Relaxed structures: Im-3m Li(100) on Cmmm Ta5B6(010)

8 cells of Li(100) on 9 of Ta5B6(010), with [011] along [100]; the film is strained by +0.2% and −4.1% in the plane and +4.2% along its normal. The learned potential PET-MAD placed the film on the substrate, for up to three pairs of terminations. DFT then relaxed up to 6 Å on each side of the interface, with the rest of the substrate held and the rest of the film rigid, and the same atoms of each slab alone.

The interface (B108Li56Ta90), relaxed in r2SCAN+rVV10:
254
Lattice="9.42 0 0 0 9.8443 0 0 0 48" pbc="T T F"
B 0.003 1.637 7.407
B 3.143 1.637 7.407
B 6.283 1.637 7.407
B 0.003 4.918 7.407
B 3.143 4.918 7.407
B 6.283 4.918 7.407
B 0.003 8.2 7.407
B 3.143 8.2 7.407
B 6.283 8.2 7.407
Ta 1.573 3.278 7.786
Ta 4.713 3.278 7.786
Ta 7.853 3.278 7.786
Ta 1.573 6.559 7.786
Ta 4.713 6.559 7.786
Ta 7.853 6.559 7.786
Ta 1.573 9.841 7.786
Ta 4.713 9.841 7.786
Ta 7.853 9.841 7.786
Ta 0.001 1.637 9.687
Ta 3.141 1.637 9.687
Ta 6.281 1.637 9.687
Ta 0.001 4.919 9.687
Ta 3.141 4.919 9.687
Ta 6.281 4.919 9.687
Ta 0.001 8.2 9.687
Ta 3.141 8.2 9.687
Ta 6.281 8.2 9.687
B 1.57 3.279 10.366
B 4.71 3.279 10.366
B 7.85 3.279 10.366
B 1.57 6.56 10.366
B 4.71 6.56 10.366
B 7.85 6.56 10.366
B 1.57 9.841 10.366
B 4.71 9.841 10.366
B 7.85 9.841 10.366
B 0 3.279 11.447
B 3.14 3.279 11.447
B 6.28 3.279 11.447
B 0 6.56 11.447
B 3.14 6.56 11.447
B 6.28 6.56 11.447
B 0 9.842 11.447
B 3.14 9.842 11.447
B 6.28 9.842 11.447
Ta 1.57 1.639 12.165
Ta 4.71 1.639 12.165
Ta 7.85 1.639 12.165
Ta 1.57 4.92 12.165
Ta 4.71 4.92 12.165
Ta 7.85 4.92 12.165
Ta 1.57 8.201 12.165
Ta 4.71 8.201 12.165
Ta 7.85 8.201 12.165
Ta 0 0 13.968
Ta 3.14 0 13.968
Ta 6.28 0 13.968
Ta 0 3.281 13.968
Ta 3.14 3.281 13.968
Ta 6.28 3.281 13.968
Ta 0 6.563 13.968
Ta 3.14 6.563 13.968
Ta 6.28 6.563 13.968
B 1.57 1.641 14.687
B 4.71 1.641 14.687
B 7.85 1.641 14.687
B 1.57 4.922 14.687
B 4.71 4.922 14.687
B 7.85 4.922 14.687
B 1.57 8.204 14.687
B 4.71 8.204 14.687
B 7.85 8.204 14.687
B 0 1.641 15.66
B 3.14 1.641 15.66
B 6.28 1.641 15.66
B 0 4.922 15.66
B 3.14 4.922 15.66
B 6.28 4.922 15.66
B 0 8.204 15.66
B 3.14 8.204 15.66
B 6.28 8.204 15.66
Ta 1.57 0 16.555
Ta 4.71 0 16.555
Ta 7.85 0 16.555
Ta 1.57 3.281 16.555
Ta 4.71 3.281 16.555
Ta 7.85 3.281 16.555
Ta 1.57 6.563 16.555
Ta 4.71 6.563 16.555
Ta 7.85 6.563 16.555
B 0 1.641 17.45
B 3.14 1.641 17.45
B 6.28 1.641 17.45
B 0 4.922 17.45
B 3.14 4.922 17.45
B 6.28 4.922 17.45
B 0 8.204 17.45
B 3.14 8.204 17.45
B 6.28 8.204 17.45
B 1.57 1.641 18.423
B 4.71 1.641 18.423
B 7.85 1.641 18.423
B 1.57 4.922 18.423
B 4.71 4.922 18.423
B 7.85 4.922 18.423
B 1.57 8.204 18.423
B 4.71 8.204 18.423
B 7.85 8.204 18.423
Ta 0 0 19.142
Ta 3.14 0 19.142
Ta 6.28 0 19.142
Ta 0 3.281 19.142
Ta 3.14 3.281 19.142
Ta 6.28 3.281 19.142
Ta 0 6.563 19.142
Ta 3.14 6.563 19.142
Ta 6.28 6.563 19.142
Ta 1.57 1.641 20.946
Ta 4.71 1.641 20.946
Ta 7.85 1.641 20.946
Ta 1.57 4.922 20.946
Ta 4.71 4.922 20.946
Ta 7.85 4.922 20.946
Ta 1.57 8.204 20.946
Ta 4.71 8.204 20.946
Ta 7.85 8.204 20.946
B 0 0 21.676
B 3.14 0 21.676
B 6.28 0 21.676
B 0 3.281 21.676
B 3.14 3.281 21.676
B 6.28 3.281 21.676
B 0 6.563 21.676
B 3.14 6.563 21.676
B 6.28 6.563 21.676
B 1.57 0 22.735
B 4.71 0 22.735
B 7.85 0 22.735
B 1.57 3.281 22.735
B 4.71 3.281 22.735
B 7.85 3.281 22.735
B 1.57 6.563 22.735
B 4.71 6.563 22.735
B 7.85 6.563 22.735
Ta 0 1.641 23.464
Ta 3.14 1.641 23.464
Ta 6.28 1.641 23.464
Ta 0 4.922 23.464
Ta 3.14 4.922 23.464
Ta 6.28 4.922 23.464
Ta 0 8.204 23.464
Ta 3.14 8.204 23.464
Ta 6.28 8.204 23.464
Ta 1.56 3.289 25.254
Ta 4.721 3.29 25.256
Ta 7.85 3.289 25.286
Ta 1.562 6.563 25.275
Ta 4.719 6.563 25.276
Ta 7.85 6.562 25.311
Ta 1.562 9.838 25.254
Ta 4.718 9.838 25.255
Ta 7.85 9.841 25.282
B 3.14 1.641 25.943
B 6.285 1.643 25.999
B 9.415 1.642 25.997
B 3.14 4.92 25.968
B 6.286 4.922 26.038
B 9.414 4.922 26.035
B 3.14 8.207 25.971
B 6.285 8.206 26.032
B 9.415 8.205 26.031
B 1.578 1.641 26.936
B 4.702 1.641 26.939
B 7.85 1.645 27.02
B 1.571 4.923 26.986
B 4.71 4.924 26.989
B 1.572 8.203 26.987
B 4.708 8.204 26.988
B 7.849 4.917 27.074
B 7.85 8.213 27.059
Ta 3.141 0.018 27.811
Ta 3.139 3.265 27.793
Ta 3.14 6.561 27.828
Ta 0.039 0.027 27.867
Ta 6.244 0.028 27.865
Ta 0.044 3.255 27.878
Ta 6.233 3.256 27.886
Ta 0.028 6.563 27.932
Ta 6.252 6.568 27.935
B 1.627 1.646 28.618
B 4.653 1.645 28.622
B 7.853 1.641 28.746
B 1.61 4.928 28.697
B 4.671 4.933 28.701
B 1.605 8.186 28.698
B 4.673 8.192 28.699
B 7.852 4.864 28.828
B 7.848 8.28 28.801
Li 7.861 0.144 30.301
Li 7.839 3.15 30.32
Li 1.753 6.547 30.292
Li 4.525 6.559 30.297
Li 0.431 1.644 30.393
Li 5.821 1.594 30.431
Li 3.135 1.655 30.364
Li 3.147 4.355 30.375
Li 0.252 4.694 30.445
Li 7.851 6.603 30.447
Li 0.212 8.427 30.378
Li 6.048 8.454 30.396
Li 3.127 8.682 30.392
Li 6.04 4.716 30.455
Li 1.487 0.107 32.615
Li 7.907 1.722 32.746
Li 4.467 0.007 32.81
Li 7.891 8.892 32.913
Li 1.31 3.085 32.977
Li 5.222 3.077 32.975
Li 8.008 4.951 33.07
Li 3.291 5.43 33.08
Li 5.687 7.046 33.06
Li 0.891 7.09 33.067
Li 1.004 0.13 35.257
Li 5.714 0.13 35.257
Li 3.359 2.591 35.257
Li 8.069 2.591 35.257
Li 1.004 5.053 35.257
Li 5.714 5.053 35.257
Li 3.359 7.514 35.257
Li 8.069 7.514 35.257
Li 3.356 0.134 37.012
Li 8.066 0.134 37.012
Li 1.001 2.595 37.012
Li 5.711 2.595 37.012
Li 3.356 5.056 37.012
Li 8.066 5.056 37.012
Li 1.001 7.517 37.012
Li 5.711 7.517 37.012
Li 1 0.139 38.778
Li 5.71 0.139 38.778
Li 3.355 2.6 38.778
Li 8.065 2.6 38.778
Li 1 5.061 38.778
Li 5.71 5.061 38.778
Li 3.355 7.522 38.778
Li 8.065 7.522 38.778
Li 3.352 0.143 40.693
Li 8.062 0.143 40.693
Li 0.997 2.604 40.693
Li 5.707 2.604 40.693
Li 3.352 5.065 40.693
Li 8.062 5.065 40.693
Li 0.997 7.526 40.693
Li 5.707 7.526 40.693

The strained slab of Im-3m Li(100) alone (Li56), relaxed in r2SCAN+rVV10:
56
Lattice="9.42 0 0 0 9.8443 0 0 0 24" pbc="T T F"
Li 3.375 0.178 6.564
Li 8.085 0.178 6.564
Li 1.02 2.639 6.564
Li 5.73 2.639 6.564
Li 3.375 5.1 6.564
Li 8.085 5.1 6.564
Li 1.02 7.561 6.564
Li 5.73 7.561 6.564
Li 1.023 0.174 8.479
Li 5.733 0.174 8.479
Li 3.378 2.635 8.479
Li 8.088 2.635 8.479
Li 1.023 5.096 8.479
Li 5.733 5.096 8.479
Li 3.378 7.557 8.479
Li 8.088 7.557 8.479
Li 3.38 0.169 10.246
Li 8.09 0.169 10.246
Li 1.024 2.63 10.246
Li 5.735 2.63 10.246
Li 3.38 5.092 10.246
Li 8.09 5.092 10.246
Li 1.024 7.553 10.246
Li 5.735 7.553 10.246
Li 1.027 0.166 12
Li 5.737 0.166 12
Li 3.382 2.627 12
Li 8.092 2.627 12
Li 1.027 5.088 12
Li 5.737 5.088 12
Li 3.382 7.549 12
Li 8.092 7.549 12
Li 3.378 0.169 13.755
Li 8.088 0.169 13.755
Li 1.023 2.631 13.755
Li 5.733 2.631 13.755
Li 3.378 5.092 13.755
Li 8.088 5.092 13.755
Li 1.023 7.553 13.755
Li 5.733 7.553 13.755
Li 1.023 0.174 15.521
Li 5.733 0.174 15.521
Li 3.378 2.635 15.521
Li 8.088 2.635 15.521
Li 1.023 5.097 15.521
Li 5.733 5.097 15.521
Li 3.378 7.558 15.521
Li 8.088 7.558 15.521
Li 3.374 0.178 17.436
Li 8.085 0.178 17.436
Li 1.02 2.639 17.436
Li 5.729 2.639 17.436
Li 3.374 5.1 17.436
Li 8.085 5.1 17.436
Li 1.02 7.561 17.436
Li 5.729 7.561 17.436

The interface (B108Li56Ta90), relaxed in r2SCAN+rVV10:
254
Lattice="9.42 0 0 0 9.8443 0 0 0 48" pbc="T T F"
B 0.005 3.28 7.447
B 3.145 3.28 7.447
B 6.285 3.28 7.447
B 0.005 6.561 7.447
B 3.145 6.561 7.447
B 6.285 6.561 7.447
B 0.005 9.843 7.447
B 3.145 9.843 7.447
B 6.285 9.843 7.447
Ta 1.575 1.639 7.826
Ta 4.715 1.639 7.826
Ta 7.855 1.639 7.826
Ta 1.575 4.921 7.826
Ta 4.715 4.921 7.826
Ta 7.855 4.921 7.826
Ta 1.575 8.202 7.826
Ta 4.715 8.202 7.826
Ta 7.855 8.202 7.826
Ta 0.002 -0.001 9.723
Ta 3.142 -0.001 9.723
Ta 6.282 -0.001 9.723
Ta 0.002 3.281 9.723
Ta 3.142 3.281 9.723
Ta 6.282 3.281 9.723
Ta 0.002 6.562 9.723
Ta 3.142 6.562 9.723
Ta 6.282 6.562 9.723
B 1.571 1.64 10.382
B 4.711 1.64 10.382
B 7.851 1.64 10.382
B 1.571 4.921 10.382
B 4.711 4.921 10.382
B 7.851 4.921 10.382
B 1.571 8.203 10.382
B 4.711 8.203 10.382
B 7.851 8.203 10.382
B 0 1.64 11.392
B 3.14 1.64 11.392
B 6.28 1.64 11.392
B 0 4.921 11.392
B 3.14 4.921 11.392
B 6.28 4.921 11.392
B 0 8.203 11.392
B 3.14 8.203 11.392
B 6.28 8.203 11.392
Ta 1.57 0 12.271
Ta 4.71 0 12.271
Ta 7.85 0 12.271
Ta 1.57 3.281 12.271
Ta 4.71 3.281 12.271
Ta 7.85 3.281 12.271
Ta 1.57 6.563 12.271
Ta 4.71 6.563 12.271
Ta 7.85 6.563 12.271
B 0 1.641 13.166
B 3.14 1.641 13.166
B 6.28 1.641 13.166
B 0 4.922 13.166
B 3.14 4.922 13.166
B 6.28 4.922 13.166
B 0 8.204 13.166
B 3.14 8.204 13.166
B 6.28 8.204 13.166
B 1.57 1.641 14.139
B 4.71 1.641 14.139
B 7.85 1.641 14.139
B 1.57 4.922 14.139
B 4.71 4.922 14.139
B 7.85 4.922 14.139
B 1.57 8.204 14.139
B 4.71 8.204 14.139
B 7.85 8.204 14.139
Ta 0 0 14.857
Ta 3.14 0 14.857
Ta 6.28 0 14.857
Ta 0 3.281 14.857
Ta 3.14 3.281 14.857
Ta 6.28 3.281 14.857
Ta 0 6.563 14.857
Ta 3.14 6.563 14.857
Ta 6.28 6.563 14.857
Ta 1.57 1.641 16.662
Ta 4.71 1.641 16.662
Ta 7.85 1.641 16.662
Ta 1.57 4.922 16.662
Ta 4.71 4.922 16.662
Ta 7.85 4.922 16.662
Ta 1.57 8.204 16.662
Ta 4.71 8.204 16.662
Ta 7.85 8.204 16.662
B 0 0 17.392
B 3.14 0 17.392
B 6.28 0 17.392
B 0 3.281 17.392
B 3.14 3.281 17.392
B 6.28 3.281 17.392
B 0 6.563 17.392
B 3.14 6.563 17.392
B 6.28 6.563 17.392
B 1.57 0 18.451
B 4.71 0 18.451
B 7.85 0 18.451
B 1.57 3.281 18.451
B 4.71 3.281 18.451
B 7.85 3.281 18.451
B 1.57 6.563 18.451
B 4.71 6.563 18.451
B 7.85 6.563 18.451
Ta 0 1.641 19.18
Ta 3.14 1.641 19.18
Ta 6.28 1.641 19.18
Ta 0 4.922 19.18
Ta 3.14 4.922 19.18
Ta 6.28 4.922 19.18
Ta 0 8.204 19.18
Ta 3.14 8.204 19.18
Ta 6.28 8.204 19.18
Ta 1.57 0 20.985
Ta 4.71 0 20.985
Ta 7.85 0 20.985
Ta 1.57 3.281 20.985
Ta 4.71 3.281 20.985
Ta 7.85 3.281 20.985
Ta 1.57 6.563 20.985
Ta 4.71 6.563 20.985
Ta 7.85 6.563 20.985
B 0 1.641 21.703
B 3.14 1.641 21.703
B 6.28 1.641 21.703
B 0 4.922 21.703
B 3.14 4.922 21.703
B 6.28 4.922 21.703
B 0 8.204 21.703
B 3.14 8.204 21.703
B 6.28 8.204 21.703
B 1.57 1.641 22.676
B 4.71 1.641 22.676
B 7.85 1.641 22.676
B 1.57 4.922 22.676
B 4.71 4.922 22.676
B 7.85 4.922 22.676
B 1.57 8.204 22.676
B 4.71 8.204 22.676
B 7.85 8.204 22.676
Ta 3.136 0.001 23.56
Ta 6.287 0.002 23.561
Ta 9.419 0.002 23.57
Ta 0 3.279 23.569
Ta 3.134 3.278 23.559
Ta 6.286 3.279 23.56
Ta 0.001 6.563 23.567
Ta 3.135 6.565 23.556
Ta 6.285 6.563 23.558
B 1.566 1.633 24.478
B 4.711 1.638 24.457
B 7.854 1.643 24.483
B 1.567 4.921 24.469
B 4.712 4.919 24.451
B 7.854 4.918 24.476
B 1.566 8.212 24.477
B 4.71 8.209 24.454
B 7.855 8.205 24.477
B 3.133 1.635 25.482
B 6.292 1.642 25.485
B 9.418 1.638 25.497
B 0.004 4.92 25.484
B 3.131 4.921 25.473
B 6.288 4.92 25.475
B 3.134 8.209 25.48
B 6.29 8.204 25.48
B 9.419 8.207 25.496
Ta 4.718 0.002 26.126
Ta 4.708 3.279 26.118
Ta 4.709 6.563 26.108
Ta 1.563 0 26.19
Ta 7.854 0 26.189
Ta 1.568 3.275 26.17
Ta 7.856 3.285 26.193
Ta 1.569 6.569 26.166
Ta 7.854 6.559 26.174
Ta 3.175 1.629 28.016
Ta 6.269 1.651 28.033
Ta 0.007 4.938 28.009
Ta 3.139 4.919 27.982
Ta 6.231 4.922 27.991
Ta 3.179 8.213 28.012
Ta 6.271 8.192 28.009
Ta 0.003 1.651 28.079
Ta 0.006 8.185 28.075
B 4.759 0 28.445
B 4.675 3.279 28.432
B 4.687 6.559 28.401
B 1.599 3.254 28.544
B 1.609 6.595 28.541
B 7.848 3.324 28.643
B 7.819 6.53 28.571
B 1.574 9.841 28.623
B 7.834 9.839 28.605
Li 3.32 6.402 30.285
Li 5.67 6.621 30.335
Li 1.692 1.383 30.448
Li 5.641 3.311 30.372
Li 0.459 3.502 30.417
Li 3.161 3.46 30.409
Li 7.753 4.981 30.358
Li 1.661 8.428 30.421
Li 6.278 9.799 30.372
Li 9.091 0.018 30.511
Li 7.963 7.654 30.531
Li 3.911 9.804 30.485
Li 7.806 2.133 30.603
Li 0.802 6.117 30.592
Li 4.895 5.039 32.538
Li 3.371 7.755 32.706
Li 6.039 7.897 32.844
Li 4.866 1.962 32.897
Li 2.093 4.891 33.014
Li 2.173 0.428 33.101
Li 7.592 0.374 33.117
Li 0.157 2.581 33.114
Li 7.683 5.011 33.084
Li 0.147 7.646 33.094
Li 0.192 0.099 35.212
Li 4.902 0.099 35.212
Li 2.547 2.56 35.212
Li 7.257 2.56 35.212
Li 0.192 5.021 35.212
Li 4.902 5.021 35.212
Li 2.547 7.482 35.212
Li 7.257 7.482 35.212
Li 2.543 0.103 36.968
Li 7.253 0.103 36.968
Li 0.188 2.564 36.968
Li 4.899 2.564 36.968
Li 2.543 5.025 36.968
Li 7.253 5.025 36.968
Li 0.188 7.486 36.968
Li 4.899 7.486 36.968
Li 0.188 0.108 38.734
Li 4.898 0.108 38.734
Li 2.543 2.569 38.734
Li 7.253 2.569 38.734
Li 0.188 5.03 38.734
Li 4.898 5.03 38.734
Li 2.543 7.491 38.734
Li 7.253 7.491 38.734
Li 2.539 0.111 40.649
Li 7.25 0.111 40.649
Li 0.184 2.572 40.649
Li 4.895 2.572 40.649
Li 2.539 5.033 40.649
Li 7.25 5.033 40.649
Li 0.184 7.494 40.649
Li 4.895 7.494 40.649

The interface (B108Li56Ta90), relaxed in r2SCAN+rVV10:
254
Lattice="9.42 0 0 0 9.8443 0 0 0 48" pbc="T T F"
B 1.571 1.64 7.378
B 4.712 1.64 7.378
B 7.851 1.64 7.378
B 1.571 4.921 7.378
B 4.712 4.921 7.378
B 7.851 4.921 7.378
B 1.571 8.203 7.378
B 4.712 8.203 7.378
B 7.851 8.203 7.378
Ta 3.139 3.278 8.119
Ta 6.279 3.278 8.119
Ta 9.419 3.278 8.119
Ta 3.139 6.559 8.119
Ta 6.279 6.559 8.119
Ta 9.419 6.559 8.119
Ta 3.139 9.841 8.119
Ta 6.279 9.841 8.119
Ta 9.419 9.841 8.119
B 1.568 1.637 9.093
B 4.708 1.637 9.093
B 7.848 1.637 9.093
B 1.568 4.919 9.093
B 4.708 4.919 9.093
B 7.848 4.919 9.093
B 1.568 8.2 9.093
B 4.708 8.2 9.093
B 7.848 8.2 9.093
B 3.137 1.639 10.049
B 6.277 1.639 10.049
B 9.417 1.639 10.049
B 3.137 4.921 10.049
B 6.277 4.921 10.049
B 9.417 4.921 10.049
B 3.137 8.202 10.049
B 6.277 8.202 10.049
B 9.417 8.202 10.049
Ta 1.569 3.28 10.772
Ta 4.709 3.28 10.772
Ta 7.849 3.28 10.772
Ta 1.569 6.561 10.772
Ta 4.709 6.561 10.772
Ta 7.849 6.561 10.772
Ta 1.569 9.843 10.772
Ta 4.709 9.843 10.772
Ta 7.849 9.843 10.772
Ta 0 1.641 12.584
Ta 3.14 1.641 12.584
Ta 6.28 1.641 12.584
Ta 0 4.922 12.584
Ta 3.14 4.922 12.584
Ta 6.28 4.922 12.584
Ta 0 8.204 12.584
Ta 3.14 8.204 12.584
Ta 6.28 8.204 12.584
B 1.57 0 13.313
B 4.71 0 13.313
B 7.85 0 13.313
B 1.57 3.281 13.313
B 4.71 3.281 13.313
B 7.85 3.281 13.313
B 1.57 6.563 13.313
B 4.71 6.563 13.313
B 7.85 6.563 13.313
B 0 0 14.373
B 3.14 0 14.373
B 6.28 0 14.373
B 0 3.281 14.373
B 3.14 3.281 14.373
B 6.28 3.281 14.373
B 0 6.563 14.373
B 3.14 6.563 14.373
B 6.28 6.563 14.373
Ta 1.57 1.641 15.102
Ta 4.71 1.641 15.102
Ta 7.85 1.641 15.102
Ta 1.57 4.922 15.102
Ta 4.71 4.922 15.102
Ta 7.85 4.922 15.102
Ta 1.57 8.204 15.102
Ta 4.71 8.204 15.102
Ta 7.85 8.204 15.102
Ta 0 0 16.907
Ta 3.14 0 16.907
Ta 6.28 0 16.907
Ta 0 3.281 16.907
Ta 3.14 3.281 16.907
Ta 6.28 3.281 16.907
Ta 0 6.563 16.907
Ta 3.14 6.563 16.907
Ta 6.28 6.563 16.907
B 1.57 1.641 17.625
B 4.71 1.641 17.625
B 7.85 1.641 17.625
B 1.57 4.922 17.625
B 4.71 4.922 17.625
B 7.85 4.922 17.625
B 1.57 8.204 17.625
B 4.71 8.204 17.625
B 7.85 8.204 17.625
B 0 1.641 18.598
B 3.14 1.641 18.598
B 6.28 1.641 18.598
B 0 4.922 18.598
B 3.14 4.922 18.598
B 6.28 4.922 18.598
B 0 8.204 18.598
B 3.14 8.204 18.598
B 6.28 8.204 18.598
Ta 1.57 0 19.493
Ta 4.71 0 19.493
Ta 7.85 0 19.493
Ta 1.57 3.281 19.493
Ta 4.71 3.281 19.493
Ta 7.85 3.281 19.493
Ta 1.57 6.563 19.493
Ta 4.71 6.563 19.493
Ta 7.85 6.563 19.493
B 0 1.641 20.389
B 3.14 1.641 20.389
B 6.28 1.641 20.389
B 0 4.922 20.389
B 3.14 4.922 20.389
B 6.28 4.922 20.389
B 0 8.204 20.389
B 3.14 8.204 20.389
B 6.28 8.204 20.389
B 1.57 1.641 21.362
B 4.71 1.641 21.362
B 7.85 1.641 21.362
B 1.57 4.922 21.362
B 4.71 4.922 21.362
B 7.85 4.922 21.362
B 1.57 8.204 21.362
B 4.71 8.204 21.362
B 7.85 8.204 21.362
Ta 0 0 22.08
Ta 3.14 0 22.08
Ta 6.28 0 22.08
Ta 0 3.281 22.08
Ta 3.14 3.281 22.08
Ta 6.28 3.281 22.08
Ta 0 6.563 22.08
Ta 3.14 6.563 22.08
Ta 6.28 6.563 22.08
Ta 1.569 1.641 23.889
Ta 4.709 1.642 23.888
Ta 7.851 1.643 23.888
Ta 1.571 4.923 23.889
Ta 4.709 4.921 23.888
Ta 7.85 4.923 23.888
Ta 1.569 8.205 23.888
Ta 4.71 8.205 23.887
Ta 7.849 8.205 23.889
B 3.139 0 24.607
B 6.28 0.008 24.603
B 3.14 3.277 24.605
B 6.28 3.281 24.606
B 9.419 3.29 24.603
B 0 6.563 24.608
B 3.14 6.57 24.606
B 6.279 6.559 24.605
B 0 9.84 24.605
B 1.568 -0.001 25.719
B 4.71 0.004 25.716
B 7.85 0.003 25.713
B 1.57 3.283 25.712
B 4.706 3.279 25.719
B 7.85 3.285 25.721
B 1.57 6.566 25.717
B 4.71 6.564 25.715
B 7.848 6.561 25.714
Ta 0.001 1.645 26.374
Ta 3.134 1.636 26.397
Ta 6.281 1.647 26.394
Ta 0.003 4.927 26.396
Ta 3.14 4.925 26.378
Ta 6.274 4.917 26.391
Ta 3.143 8.209 26.395
Ta 6.279 8.208 26.372
Ta 9.417 8.201 26.397
Ta 4.718 0.011 28.239
Ta 7.852 0.014 28.235
Ta 1.571 3.286 28.222
Ta 1.585 6.577 28.249
Ta 7.834 6.553 28.231
Ta 4.694 3.266 28.253
Ta 7.861 3.301 28.282
Ta 4.716 6.567 28.257
Ta 1.546 9.824 28.261
B 0.005 1.651 28.699
B 3.15 4.933 28.711
B 6.288 8.218 28.703
B 3.085 1.607 28.779
B 6.315 1.666 28.778
B 6.231 4.888 28.759
B 0.042 4.95 28.787
B 3.179 8.227 28.78
B 9.371 8.177 28.795
Li 1.313 1.758 30.511
Li 0.022 6.512 30.53
Li 7.635 8.318 30.467
Li 8.281 1.457 30.647
Li 1.97 4.73 30.587
Li 4.434 5.018 30.614
Li 3.18 9.768 30.554
Li 6.283 3.172 30.654
Li 6.817 5.657 30.727
Li 5.218 7.998 30.696
Li 5.934 0.623 30.763
Li 3.634 2.383 30.849
Li 2.807 7.209 30.813
Li 9.087 4.01 30.896
Li 0.537 8.979 31.04
Li 7.837 6.96 32.846
Li 1.12 6.483 33.221
Li 7.6 9.693 33.214
Li 0.691 1.823 33.292
Li 7.552 3.952 33.331
Li 2.974 4.065 33.286
Li 4.959 6.551 33.255
Li 2.983 9.277 33.313
Li 5.204 1.835 33.36
Li 2.941 1.746 35.339
Li 7.651 1.746 35.339
Li 0.586 4.207 35.339
Li 5.296 4.207 35.339
Li 2.941 6.668 35.339
Li 7.651 6.668 35.339
Li 0.586 9.129 35.339
Li 5.296 9.129 35.339
Li 0.582 1.749 37.094
Li 5.292 1.749 37.094
Li 2.937 4.21 37.094
Li 7.647 4.21 37.094
Li 0.582 6.671 37.094
Li 5.292 6.671 37.094
Li 2.937 9.132 37.094
Li 7.647 9.132 37.094
Li 2.936 1.754 38.86
Li 7.646 1.754 38.86
Li 0.581 4.215 38.86
Li 5.291 4.215 38.86
Li 2.936 6.676 38.86
Li 7.646 6.676 38.86
Li 0.581 9.137 38.86
Li 5.291 9.137 38.86
Li 0.578 1.758 40.775
Li 5.288 1.758 40.775
Li 2.933 4.219 40.775
Li 7.643 4.219 40.775
Li 0.578 6.68 40.775
Li 5.288 6.68 40.775
Li 2.933 9.141 40.775
Li 7.643 9.141 40.775
